Relaxed structures from a DFT study of these cases:
- tricarbonyl(1,3-cyclohexadiene)ruthenium adsorbed on a full inhibitor layer of butanethiol (bound by BuSH → C4H9S* + ½ H2; 5.6 per nm²) on bare TiN(100)
- the reaction Ru(chd)(CO)3 → C9H7O3Ru* + H* (by C-H scission, on the surface's metal atoms; Ru(chd)(CO)3 = tricarbonyl(1,3-cyclohexadiene)ruthenium) at a full inhibitor layer of butanethiol (bound by BuSH → C4H9S* + ½ H2; 5.6 per nm²) on bare TiN(100)
- the reaction [C4H9S]* + Ru(chd)(CO)3 → [C4H9S]Ru(chd)(CO)2* + CO (Ru(chd)(CO)3 = tricarbonyl(1,3-cyclohexadiene)ruthenium) at a full inhibitor layer of butanethiol (bound by BuSH → C4H9S* + ½ H2; 5.6 per nm²) on bare TiN(100)
- the reaction Ru(chd)(CO)3 → Ru(chd)(CO)2* + CO* (Ru(chd)(CO)3 = tricarbonyl(1,3-cyclohexadiene)ruthenium) at a full inhibitor layer of butanethiol (bound by BuSH → C4H9S* + ½ H2; 5.6 per nm²) on bare TiN(100)
- tricarbonyl(1,3-cyclohexadiene)ruthenium adsorbed on a full inhibitor layer of butanethiol (bound by BuSH → C4H9S* + ½ H2; 5.6 per nm²), less one molecule per cell, on bare TiN(100)
- the reaction Ru(chd)(CO)3 → Ru(chd)(CO)2* + CO* (Ru(chd)(CO)3 = tricarbonyl(1,3-cyclohexadiene)ruthenium) at a full inhibitor layer of butanethiol (bound by BuSH → C4H9S* + ½ H2; 5.6 per nm²), less one molecule per cell, on bare TiN(100)
- the reaction [C4H9S]* + Ru(chd)(CO)3 → [C4H9S]Ru(chd)(CO)2* + CO (Ru(chd)(CO)3 = tricarbonyl(1,3-cyclohexadiene)ruthenium) at a full inhibitor layer of butanethiol (bound by BuSH → C4H9S* + ½ H2; 5.6 per nm²), less one molecule per cell, on bare TiN(100)
- the reaction Ru(chd)(CO)3 → C9H7O3Ru* + H* (by C-H scission, on the surface's metal atoms; Ru(chd)(CO)3 = tricarbonyl(1,3-cyclohexadiene)ruthenium) at a full inhibitor layer of butanethiol (bound by BuSH → C4H9S* + ½ H2; 5.6 per nm²), less one molecule per cell, on bare TiN(100)

They can include metastable forms and reference structures, such as a clean host or a free molecule. Learned potentials proposed many of the starting structures, and made any amorphous part.

A slab (C49H98N80O3RuS10Ti80), relaxed in r2SCAN+rVV10 with the first 80 atoms held:
321
Lattice="13.3585 0 0 0 13.3585 0 0 0 32.5" pbc="T T F"
N 0 0 6
N 6.679 0 6
Ti 4.676 0.668 6
Ti 11.355 0.668 6
N 2.672 1.336 6
N 9.351 1.336 6
Ti 0.668 2.004 6
Ti 7.347 2.004 6
N 5.343 2.672 6
N 12.023 2.672 6
Ti 3.34 3.34 6
Ti 10.019 3.34 6
N 1.336 4.008 6
N 8.015 4.008 6
Ti 6.011 4.676 6
Ti 12.691 4.676 6
N 4.008 5.343 6
N 10.687 5.343 6
Ti 2.004 6.011 6
Ti 8.683 6.011 6
N 0 6.679 6
N 6.679 6.679 6
Ti 4.676 7.347 6
Ti 11.355 7.347 6
N 2.672 8.015 6
N 9.351 8.015 6
Ti 0.668 8.683 6
Ti 7.347 8.683 6
N 5.343 9.351 6
N 12.023 9.351 6
Ti 3.34 10.019 6
Ti 10.019 10.019 6
N 1.336 10.687 6
N 8.015 10.687 6
Ti 6.011 11.355 6
Ti 12.691 11.355 6
N 4.008 12.023 6
N 10.687 12.023 6
Ti 2.004 12.691 6
Ti 8.683 12.691 6
Ti 0 0 8.112
Ti 6.679 0 8.112
N 4.676 0.668 8.112
N 11.355 0.668 8.112
Ti 2.672 1.336 8.112
Ti 9.351 1.336 8.112
N 0.668 2.004 8.112
N 7.347 2.004 8.112
Ti 5.343 2.672 8.112
Ti 12.023 2.672 8.112
N 3.34 3.34 8.112
N 10.019 3.34 8.112
Ti 1.336 4.008 8.112
Ti 8.015 4.008 8.112
N 6.011 4.676 8.112
N 12.691 4.676 8.112
Ti 4.008 5.343 8.112
Ti 10.687 5.343 8.112
N 2.004 6.011 8.112
N 8.683 6.011 8.112
Ti 0 6.679 8.112
Ti 6.679 6.679 8.112
N 4.676 7.347 8.112
N 11.355 7.347 8.112
Ti 2.672 8.015 8.112
Ti 9.351 8.015 8.112
N 0.668 8.683 8.112
N 7.347 8.683 8.112
Ti 5.343 9.351 8.112
Ti 12.023 9.351 8.112
N 3.34 10.019 8.112
N 10.019 10.019 8.112
Ti 1.336 10.687 8.112
Ti 8.015 10.687 8.112
N 6.011 11.355 8.112
N 12.691 11.355 8.112
Ti 4.008 12.023 8.112
Ti 10.687 12.023 8.112
N 2.004 12.691 8.112
N 8.683 12.691 8.112
Ti 4.662 0.661 10.235
Ti 11.366 0.673 10.223
Ti 0.655 1.997 10.235
Ti 7.358 2.009 10.223
Ti 3.351 3.345 10.224
Ti 10.006 3.332 10.235
Ti 5.998 4.668 10.235
Ti 12.702 4.681 10.222
Ti 1.991 6.004 10.235
Ti 8.694 6.017 10.223
Ti 11.341 7.341 10.235
Ti 4.687 7.353 10.224
Ti 0.679 8.689 10.223
Ti 7.334 8.676 10.235
Ti 3.327 10.012 10.235
Ti 10.03 10.024 10.223
Ti 12.677 11.348 10.235
Ti 6.023 11.36 10.223
Ti 2.015 12.696 10.223
Ti 8.67 12.684 10.235
N 6.673 0.008 10.266
N 2.666 1.344 10.266
N 9.355 1.326 10.269
N 5.347 2.662 10.269
N 12.017 2.68 10.265
N 1.34 3.998 10.269
N 8.009 4.016 10.266
N 10.691 5.333 10.268
N 4.001 5.352 10.266
N 6.683 6.669 10.269
N 13.352 6.688 10.266
N 2.676 8.005 10.268
N 9.345 8.024 10.266
N 12.026 9.341 10.269
N 5.337 9.359 10.266
N 1.33 10.695 10.266
N 8.019 10.677 10.269
N 4.011 12.013 10.269
N 10.681 12.031 10.266
N 0.004 13.349 10.269
N 4.608 0.636 12.293
N 11.414 0.698 12.257
N 0.601 1.972 12.293
N 7.406 2.034 12.258
N 9.951 3.308 12.293
N 3.398 3.369 12.258
N 5.943 4.644 12.293
N 12.75 4.706 12.254
N 1.935 5.979 12.291
N 8.742 6.041 12.258
N 11.286 7.315 12.292
N 4.734 7.377 12.259
N 0.727 8.714 12.256
N 7.279 8.651 12.293
N 3.272 9.987 12.293
N 10.077 10.049 12.258
N 12.623 11.323 12.293
N 6.07 11.385 12.258
N 2.063 12.721 12.257
N 8.615 12.659 12.293
Ti 6.67 0.023 12.376
Ti 9.365 1.313 12.371
Ti 2.663 1.358 12.376
Ti 5.357 2.649 12.371
Ti 12.015 2.694 12.374
Ti 1.35 3.985 12.371
Ti 8.007 4.03 12.375
Ti 10.701 5.321 12.37
Ti 3.998 5.366 12.375
Ti 6.694 6.656 12.371
Ti 13.35 6.703 12.374
Ti 2.686 7.993 12.371
Ti 9.342 8.038 12.376
Ti 12.036 9.329 12.371
Ti 5.335 9.373 12.376
Ti 1.327 10.71 12.376
Ti 8.029 10.664 12.372
Ti 4.022 11.999 12.372
Ti 10.678 12.046 12.375
Ti 0.014 13.336 12.371
S 10.274 0.08 14.513
S 6.265 1.415 14.516
S 2.258 2.752 14.517
S 11.619 4.088 14.507
S 7.604 5.42 14.514
S 3.583 6.759 14.513
S 12.943 8.101 14.509
S 8.938 9.431 14.515
S 4.932 10.763 14.515
S 0.925 12.104 14.514
H 5.424 4.597 15.148
H 1.392 5.954 15.144
H 4.084 0.601 15.164
H 0.077 1.943 15.171
H 9.44 3.276 15.161
H 10.763 7.287 15.163
H 6.759 8.618 15.172
H 2.753 9.947 15.165
H 12.102 11.293 15.166
H 8.091 12.629 15.163
C 5.039 0.743 15.681
C 1.034 2.084 15.687
C 10.397 3.42 15.675
C 6.373 4.75 15.674
C 2.344 6.095 15.669
C 11.719 7.433 15.678
C 7.716 8.76 15.686
C 3.709 10.092 15.682
C 13.058 11.437 15.682
C 9.047 12.772 15.68
H 1.389 1.095 15.984
H 10.754 2.433 15.977
H 6.732 3.766 15.983
H 2.694 5.106 15.972
H 12.078 6.446 15.978
H 8.075 7.771 15.982
H 4.067 9.104 15.98
H 0.056 10.449 15.982
H 9.402 11.784 15.981
H 5.395 13.112 15.977
H 9.815 5.293 16.546
H 5.785 6.628 16.528
H 1.738 7.96 16.542
H 8.468 1.286 16.554
H 4.454 2.609 16.564
H 0.453 3.953 16.567
H 11.131 9.302 16.553
H 7.133 10.626 16.57
H 3.125 11.96 16.561
H 12.475 13.307 16.558
C 8.885 0.329 16.883
C 4.873 1.652 16.89
C 0.873 2.996 16.894
C 10.238 4.339 16.876
C 6.189 5.67 16.87
C 2.174 7.011 16.872
C 11.556 8.348 16.882
C 7.557 9.67 16.895
C 3.545 11.004 16.888
C 12.895 12.351 16.887
H 9.875 0.543 17.304
H 5.862 1.866 17.314
H 1.864 3.212 17.312
H 11.229 4.559 17.29
H 7.168 5.88 17.317
H 3.162 7.244 17.284
H 12.546 8.57 17.298
H 8.548 9.888 17.311
H 4.534 11.219 17.309
H 0.525 12.567 17.308
H 2.994 0.837 17.546
H 4.295 4.85 17.477
H 11.021 11.528 17.55
H 12.361 2.172 17.561
H 8.37 3.52 17.558
H 0.318 6.164 17.555
H 9.69 7.519 17.557
H 5.691 8.837 17.564
H 1.672 10.179 17.551
H 7.007 12.877 17.552
C 5.27 5.072 17.928
C 3.987 1.034 17.966
C 13.353 2.383 17.978
C 9.366 3.732 17.966
C 1.31 6.391 17.964
C 10.682 7.735 17.97
C 6.682 9.054 17.981
C 2.663 10.39 17.97
C 12.012 11.74 17.969
C 8.002 13.08 17.967
H 4.394 0.058 18.249
H 5.675 4.105 18.248
H 0.41 1.414 18.271
H 9.784 2.764 18.262
H 1.741 5.429 18.259
H 11.102 6.768 18.265
H 7.103 8.088 18.279
H 3.078 9.42 18.263
H 12.426 10.771 18.265
H 8.41 12.107 18.261
H 4.672 6.947 18.849
H 11.45 0.241 18.944
H 7.46 1.586 18.946
H 8.797 5.591 18.946
H 0.729 8.246 18.939
H 10.124 9.596 18.944
H 2.1 12.248 18.948
H 3.459 2.891 18.97
H 12.786 4.239 18.962
H 6.115 10.914 18.953
C 5.082 5.976 19.138
C 7.875 0.606 19.199
C 3.858 1.902 19.211
C 13.215 3.265 19.212
C 9.241 4.623 19.194
C 1.167 7.278 19.195
C 10.545 8.621 19.201
C 6.54 9.94 19.211
C 2.523 11.273 19.203
C 11.871 12.625 19.201
H 10.219 4.817 19.642
H 6.034 6.167 19.639
H 8.855 0.773 19.657
H 4.831 2.047 19.688
H 0.83 3.446 19.676
H 2.14 7.47 19.654
H 11.518 8.797 19.666
H 7.511 10.115 19.681
H 3.495 11.449 19.671
H 12.843 12.802 19.669
H 3.194 1.444 19.947
H 4.398 5.53 19.865
H 0.528 6.81 19.948
H 9.893 8.164 19.948
H 1.873 10.81 19.949
H 11.221 12.163 19.947
H 7.226 0.152 19.952
H 12.57 2.802 19.963
H 8.617 4.16 19.961
H 5.893 9.477 19.96
H 6.282 3.91 20.555
O 7.701 7.362 21.414
H 7.986 2.273 21.496
C 6.298 3.654 21.608
C 7.686 6.375 21.998
C 7.246 2.743 22.132
H 4.867 5.127 22.229
C 5.483 4.309 22.588
O 10.681 4.449 22.938
C 9.541 4.573 22.955
Ru 7.634 4.732 22.973
H 4.012 2.957 23.35
C 7.242 2.618 23.559
C 4.891 3.497 23.721
H 8.063 2.057 23.994
H 5.555 1.484 24.221
C 5.923 2.514 24.294
H 4.53 4.173 24.498
C 7.379 5.439 24.727
H 6.088 2.703 25.357
O 7.168 5.809 25.791

A slab (C49H98N80O3RuS10Ti80), relaxed in r2SCAN+rVV10 with the first 80 atoms held:
321
Lattice="13.3585 0 0 0 13.3585 0 0 0 32.5" pbc="T T F"
N 0 0 6
N 6.679 0 6
Ti 4.676 0.668 6
Ti 11.355 0.668 6
N 2.672 1.336 6
N 9.351 1.336 6
Ti 0.668 2.004 6
Ti 7.347 2.004 6
N 5.343 2.672 6
N 12.023 2.672 6
Ti 3.34 3.34 6
Ti 10.019 3.34 6
N 1.336 4.008 6
N 8.015 4.008 6
Ti 6.011 4.676 6
Ti 12.691 4.676 6
N 4.008 5.343 6
N 10.687 5.343 6
Ti 2.004 6.011 6
Ti 8.683 6.011 6
N 0 6.679 6
N 6.679 6.679 6
Ti 4.676 7.347 6
Ti 11.355 7.347 6
N 2.672 8.015 6
N 9.351 8.015 6
Ti 0.668 8.683 6
Ti 7.347 8.683 6
N 5.343 9.351 6
N 12.023 9.351 6
Ti 3.34 10.019 6
Ti 10.019 10.019 6
N 1.336 10.687 6
N 8.015 10.687 6
Ti 6.011 11.355 6
Ti 12.691 11.355 6
N 4.008 12.023 6
N 10.687 12.023 6
Ti 2.004 12.691 6
Ti 8.683 12.691 6
Ti 0 0 8.112
Ti 6.679 0 8.112
N 4.676 0.668 8.112
N 11.355 0.668 8.112
Ti 2.672 1.336 8.112
Ti 9.351 1.336 8.112
N 0.668 2.004 8.112
N 7.347 2.004 8.112
Ti 5.343 2.672 8.112
Ti 12.023 2.672 8.112
N 3.34 3.34 8.112
N 10.019 3.34 8.112
Ti 1.336 4.008 8.112
Ti 8.015 4.008 8.112
N 6.011 4.676 8.112
N 12.691 4.676 8.112
Ti 4.008 5.343 8.112
Ti 10.687 5.343 8.112
N 2.004 6.011 8.112
N 8.683 6.011 8.112
Ti 0 6.679 8.112
Ti 6.679 6.679 8.112
N 4.676 7.347 8.112
N 11.355 7.347 8.112
Ti 2.672 8.015 8.112
Ti 9.351 8.015 8.112
N 0.668 8.683 8.112
N 7.347 8.683 8.112
Ti 5.343 9.351 8.112
Ti 12.023 9.351 8.112
N 3.34 10.019 8.112
N 10.019 10.019 8.112
Ti 1.336 10.687 8.112
Ti 8.015 10.687 8.112
N 6.011 11.355 8.112
N 12.691 11.355 8.112
Ti 4.008 12.023 8.112
Ti 10.687 12.023 8.112
N 2.004 12.691 8.112
N 8.683 12.691 8.112
Ti 4.662 0.661 10.235
Ti 11.366 0.673 10.223
Ti 0.655 1.996 10.235
Ti 7.359 2.009 10.223
Ti 3.351 3.345 10.223
Ti 10.006 3.332 10.235
Ti 5.998 4.668 10.235
Ti 12.702 4.681 10.223
Ti 1.991 6.004 10.235
Ti 8.694 6.017 10.223
Ti 11.341 7.34 10.235
Ti 4.687 7.353 10.224
Ti 0.679 8.689 10.223
Ti 7.334 8.676 10.235
Ti 3.327 10.012 10.235
Ti 10.03 10.024 10.223
Ti 12.678 11.348 10.235
Ti 6.023 11.36 10.224
Ti 2.015 12.696 10.223
Ti 8.67 12.683 10.235
N 6.673 0.008 10.266
N 2.666 1.344 10.266
N 9.355 1.326 10.269
N 5.347 2.662 10.269
N 12.017 2.68 10.266
N 1.34 3.997 10.268
N 8.009 4.016 10.266
N 10.691 5.333 10.268
N 4.002 5.352 10.266
N 6.683 6.669 10.269
N 13.352 6.688 10.266
N 2.676 8.005 10.268
N 9.345 8.023 10.266
N 12.026 9.341 10.268
N 5.337 9.359 10.266
N 1.33 10.695 10.266
N 8.019 10.677 10.269
N 4.012 12.013 10.269
N 10.681 12.031 10.266
N 0.004 13.348 10.269
N 4.608 0.636 12.293
N 11.414 0.698 12.257
N 0.601 1.972 12.293
N 7.406 2.033 12.258
N 9.951 3.308 12.292
N 3.398 3.369 12.258
N 5.944 4.644 12.293
N 12.75 4.706 12.255
N 1.935 5.979 12.291
N 8.742 6.041 12.257
N 11.287 7.315 12.291
N 4.735 7.377 12.259
N 0.727 8.713 12.257
N 7.28 8.651 12.293
N 3.272 9.987 12.293
N 10.078 10.049 12.257
N 12.623 11.323 12.293
N 6.07 11.385 12.258
N 2.063 12.72 12.257
N 8.615 12.659 12.293
Ti 6.671 0.023 12.376
Ti 9.365 1.313 12.371
Ti 2.663 1.359 12.376
Ti 5.358 2.649 12.371
Ti 12.015 2.694 12.374
Ti 1.35 3.984 12.371
Ti 8.007 4.029 12.375
Ti 10.701 5.32 12.37
Ti 3.998 5.366 12.375
Ti 6.694 6.656 12.371
Ti 13.35 6.703 12.374
Ti 2.686 7.993 12.371
Ti 9.343 8.038 12.376
Ti 12.036 9.329 12.371
Ti 5.335 9.373 12.376
Ti 1.327 10.709 12.376
Ti 8.029 10.664 12.372
Ti 4.022 11.999 12.372
Ti 10.678 12.046 12.375
Ti 0.015 13.335 12.372
S 10.275 0.08 14.514
S 6.265 1.415 14.516
S 2.259 2.751 14.515
S 11.617 4.088 14.509
S 7.607 5.419 14.514
S 3.582 6.758 14.513
S 12.941 8.101 14.509
S 8.939 9.431 14.515
S 4.934 10.762 14.515
S 0.925 12.102 14.514
H 5.428 4.594 15.147
H 1.389 5.957 15.139
H 4.083 0.601 15.161
H 0.077 1.944 15.166
H 9.438 3.275 15.167
H 10.762 7.287 15.162
H 6.761 8.617 15.172
H 2.755 9.945 15.166
H 12.103 11.291 15.165
H 8.092 12.628 15.162
C 5.038 0.742 15.68
C 1.033 2.083 15.683
C 10.396 3.419 15.68
C 6.377 4.748 15.673
C 2.34 6.096 15.666
C 11.718 7.432 15.678
C 7.719 8.758 15.686
C 3.71 10.09 15.682
C 13.058 11.435 15.682
C 9.048 12.771 15.679
H 1.387 1.093 15.979
H 10.754 2.432 15.98
H 6.737 3.765 15.985
H 2.687 5.105 15.968
H 12.076 6.445 15.977
H 8.077 7.769 15.98
H 4.069 9.102 15.98
H 0.056 10.447 15.982
H 9.403 11.782 15.979
H 5.393 13.111 15.976
H 5.796 6.631 16.522
H 1.738 7.961 16.54
H 8.468 1.283 16.556
H 4.456 2.609 16.564
H 0.454 3.951 16.564
H 9.812 5.29 16.555
H 11.131 9.3 16.555
H 7.136 10.623 16.572
H 3.127 11.958 16.562
H 12.477 13.306 16.558
C 8.885 0.326 16.884
C 4.871 1.65 16.889
C 0.874 2.994 16.89
C 10.241 4.337 16.882
C 6.191 5.67 16.868
C 2.17 7.011 16.869
C 11.555 8.346 16.883
C 7.56 9.667 16.895
C 3.547 11.001 16.889
C 12.895 12.349 16.887
H 9.874 0.539 17.307
H 5.859 1.86 17.318
H 1.864 3.21 17.309
H 11.233 4.561 17.291
H 7.169 5.873 17.322
H 3.158 7.241 17.283
H 12.545 8.567 17.299
H 8.551 9.884 17.311
H 4.536 11.216 17.31
H 0.526 12.564 17.309
H 2.987 0.841 17.536
H 4.287 4.866 17.46
H 11.02 11.528 17.548
H 7.006 12.872 17.548
H 12.361 2.17 17.558
H 8.38 3.512 17.578
H 0.311 6.169 17.55
H 9.689 7.516 17.556
H 5.694 8.835 17.564
H 1.673 10.177 17.551
C 5.26 5.079 17.919
C 3.979 1.033 17.961
C 13.353 2.382 17.975
C 9.377 3.727 17.979
C 1.303 6.392 17.96
C 10.681 7.732 17.97
C 6.686 9.05 17.981
C 2.664 10.388 17.97
C 12.011 11.738 17.968
C 8 13.074 17.965
H 4.381 0.055 18.243
H 5.654 4.108 18.242
H 0.41 1.412 18.268
H 9.8 2.76 18.271
H 1.73 5.427 18.253
H 11.102 6.764 18.263
H 7.107 8.083 18.277
H 3.079 9.418 18.263
H 12.424 10.768 18.264
H 8.408 12.1 18.257
H 4.679 6.961 18.835
H 11.452 0.24 18.944
H 7.458 1.577 18.948
H 0.733 8.248 18.939
H 10.123 9.591 18.947
H 2.101 12.245 18.949
H 3.458 2.892 18.966
H 12.791 4.241 18.952
H 8.803 5.582 18.964
H 6.121 10.907 18.959
C 5.071 5.984 19.128
C 7.871 0.596 19.2
C 3.848 1.899 19.207
C 13.215 3.266 19.207
C 9.258 4.618 19.208
C 1.165 7.276 19.192
C 10.544 8.615 19.203
C 6.545 9.932 19.214
C 2.524 11.27 19.203
C 11.871 12.622 19.2
H 10.24 4.821 19.644
H 6.02 6.161 19.641
H 8.85 0.761 19.661
H 4.82 2.035 19.69
H 0.83 3.445 19.671
H 2.139 7.462 19.653
H 11.517 8.791 19.669
H 7.517 10.106 19.683
H 3.497 11.446 19.671
H 12.843 12.797 19.67
H 4.372 5.547 19.845
H 7.219 0.14 19.949
H 3.176 1.444 19.938
H 0.523 6.811 19.944
H 9.892 8.156 19.949
H 1.875 10.807 19.95
H 11.219 12.162 19.946
H 12.568 2.806 19.957
H 8.648 4.151 19.983
H 5.899 9.467 19.962
H 6.301 3.908 20.499
H 7.968 2.253 21.475
C 6.273 3.628 21.545
O 7.679 7.332 21.47
C 7.641 6.336 22.039
C 7.2 2.708 22.089
H 4.809 5.081 22.14
C 5.413 4.256 22.504
Ru 7.543 4.679 22.987
O 10.588 4.398 23.091
C 9.45 4.527 23.052
H 3.918 2.878 23.164
C 7.136 2.552 23.511
C 4.775 3.414 23.589
H 7.94 1.983 23.968
H 5.429 1.394 24.073
C 5.787 2.424 24.186
H 4.373 4.069 24.363
C 7.206 5.351 24.743
H 5.904 2.592 25.258
O 6.944 5.697 25.802
